Relaxed structures: CdS0.4375Te0.5625/CdSe0.8125Te0.1875 on Hg0.4375Zn0.5625Te(001)

Each layer is strained to the substrate's lattice, and an alloy is one quasirandom cell.

Bulk CdS0.4375Te0.5625, strained in its (001) plane (16 Cd, 7 S and 9 Te atoms), relaxed in r2SCAN+rVV10:
32
Lattice="8.8869 0 0 0 8.8869 0 0 0 12.2652" pbc="T T T"
Cd 0.037 4.443 0.438
Cd 0.151 0.013 0.574
Cd 4.423 4.266 0.613
Cd 4.277 0.167 0.749
S 2.157 0.07 2.182
Te 6.711 0.061 2.19
Te 2.169 4.396 2.228
Te 6.726 4.383 2.202
Cd 2.214 6.84 3.602
Cd 2.064 2.068 3.788
Cd 6.665 6.671 3.827
Cd 6.846 2.211 4.007
S 0.094 2.198 5.417
Te 4.378 2.199 5.4
Te 0.082 6.682 5.423
Te 4.357 6.685 5.417
Cd 0.174 4.276 6.918
Cd 0.164 0.16 6.954
Cd 4.268 0.007 7.139
Cd 4.255 4.433 7.098
Te 6.716 0.055 8.506
Te 6.713 4.387 8.511
S 2.153 0.052 8.56
S 2.152 4.389 8.551
Cd 2.072 6.662 9.805
Cd 2.201 2.222 9.975
Cd 6.845 6.679 10.108
Cd 6.665 2.202 10.278
S 0.08 2.193 11.447
S 4.353 2.178 11.426
Te 4.37 6.694 11.449
S 0.109 6.701 11.46

Bulk CdSe0.8125Te0.1875, strained in its (001) plane (CdSe0.8125Te0.1875), relaxed in r2SCAN+rVV10:
{"group": "Pmm2", "cell": {"a": 8.887, "b": 8.887, "c": 12.096}, "sites": [["Cd", "2e", 0.2515, 0, 0.315], ["Cd", "2e", 0.262, 0, 0.8075], ["Cd", "2f", 0.2608, 0.5, 0.8056], ["Cd", "2f", 0.2613, 0.5, 0.3079], ["Cd", "2g", 0, 0.2397, 0.5688], ["Cd", "2g", 0, 0.2501, 0.0769], ["Cd", "2h", 0.5, 0.2492, 0.0604], ["Cd", "2h", 0.5, 0.2493, 0.5581], ["Se", "1a", 0, 0, 0.437], ["Se", "1c", 0.5, 0, 0.4372], ["Se", "1c", 0.5, 0, 0.9384], ["Se", "1d", 0.5, 0.5, 0.4383], ["Se", "1d", 0.5, 0.5, 0.9379], ["Se", "4i", 0.2554, 0.2484, 0.6848], ["Se", "4i", 0.2566, 0.2475, 0.1901], ["Te", "1a", 0, 0, 0.9369], ["Te", "1b", 0, 0.5, 0.4376], ["Te", "1b", 0, 0.5, 0.9367]]}

A superlattice of the two layers (48 Cd, 9 S, 20 Se and 19 Te atoms), relaxed in r2SCAN:
96
Lattice="8.8869 0 0 0 8.8869 0 0 0 36.5424" pbc="T T T"
Cd 8.866 4.448 0.544
Cd 0.107 0.014 0.706
Cd 4.472 4.299 0.654
Cd 4.317 0.133 0.811
S 2.178 0.067 2.228
Te 2.188 4.4 2.238
Te 6.694 0.059 2.322
Te 6.709 4.383 2.325
Cd 2.218 6.83 3.643
Cd 2.086 2.082 3.82
Cd 6.656 6.666 3.938
Cd 6.838 2.215 4.116
S 0.118 2.2 5.463
Te 4.364 2.204 5.471
Te 0.099 6.68 5.476
Te 4.336 6.683 5.486
Cd 0.167 0.16 6.994
Cd 0.175 4.276 6.962
Cd 4.265 0.008 7.195
Cd 4.254 4.434 7.16
Te 6.719 0.059 8.545
S 2.149 0.053 8.6
S 2.147 4.391 8.593
Te 6.717 4.391 8.552
Cd 2.075 6.663 9.828
Cd 2.201 2.224 10
Cd 6.841 6.683 10.145
Cd 6.668 2.207 10.313
S 4.344 2.179 11.441
S 0.09 2.196 11.467
S 0.117 6.701 11.476
Te 4.359 6.693 11.474
Cd 0.07 4.448 12.716
Cd 0.172 0.011 12.843
Cd 4.387 4.264 12.893
Cd 4.252 0.168 13.025
Te 6.711 0.063 14.398
Te 6.725 4.373 14.415
S 2.152 0.076 14.486
Te 2.164 4.393 14.548
Cd 2.212 6.848 15.912
Cd 6.653 6.667 15.998
Cd 2.045 2.062 16.115
Cd 6.858 2.205 16.198
Te 4.431 2.186 17.621
S 0.03 2.184 17.688
Te 0.017 6.692 17.659
Te 4.41 6.694 17.653
Cd 0.032 4.291 19.14
Cd 8.88 0.14 19.217
Cd 4.416 4.422 19.292
Cd 4.455 0.014 19.366
Se 2.179 0.049 20.736
Se 6.712 0.048 20.748
Se 2.176 4.389 20.715
Se 6.71 4.389 20.656
Cd 6.771 6.635 22.083
Cd 2.12 6.658 22.099
Cd 6.655 2.247 22.241
Cd 2.233 2.224 22.258
Se 4.448 2.226 23.726
Se 8.883 2.226 23.682
Te 4.45 6.658 23.655
Se 8.884 6.66 23.667
Cd 0.002 4.445 25.123
Cd -0.001 8.885 25.116
Cd 4.447 0.064 25.266
Cd 4.445 4.376 25.277
Se 2.17 0.009 26.652
Se 6.719 0.009 26.652
Se 2.17 4.434 26.653
Se 6.72 4.434 26.652
Cd 2.116 2.224 28.125
Cd 6.772 2.222 28.121
Cd 2.128 6.663 28.108
Cd 6.761 6.664 28.104
Te 4.447 2.234 29.679
Se 8.885 2.233 29.703
Te 4.447 6.655 29.678
Se 8.885 6.656 29.69
Cd 0.003 0.002 31.142
Cd 8.869 4.444 31.181
Cd 4.441 0 31.344
Cd 4.463 4.446 31.383
Se 2.163 0.012 32.697
Se 6.725 0.015 32.693
Se 2.164 4.434 32.717
Se 6.726 4.436 32.777
Cd 2.141 6.671 34.14
Cd 2.191 2.219 34.184
Cd 6.695 2.186 34.222
Cd 6.753 6.708 34.176
Se 4.428 2.168 35.635
Se 0.015 2.184 35.696
Se 0.018 6.717 35.716
Te 4.433 6.703 35.743
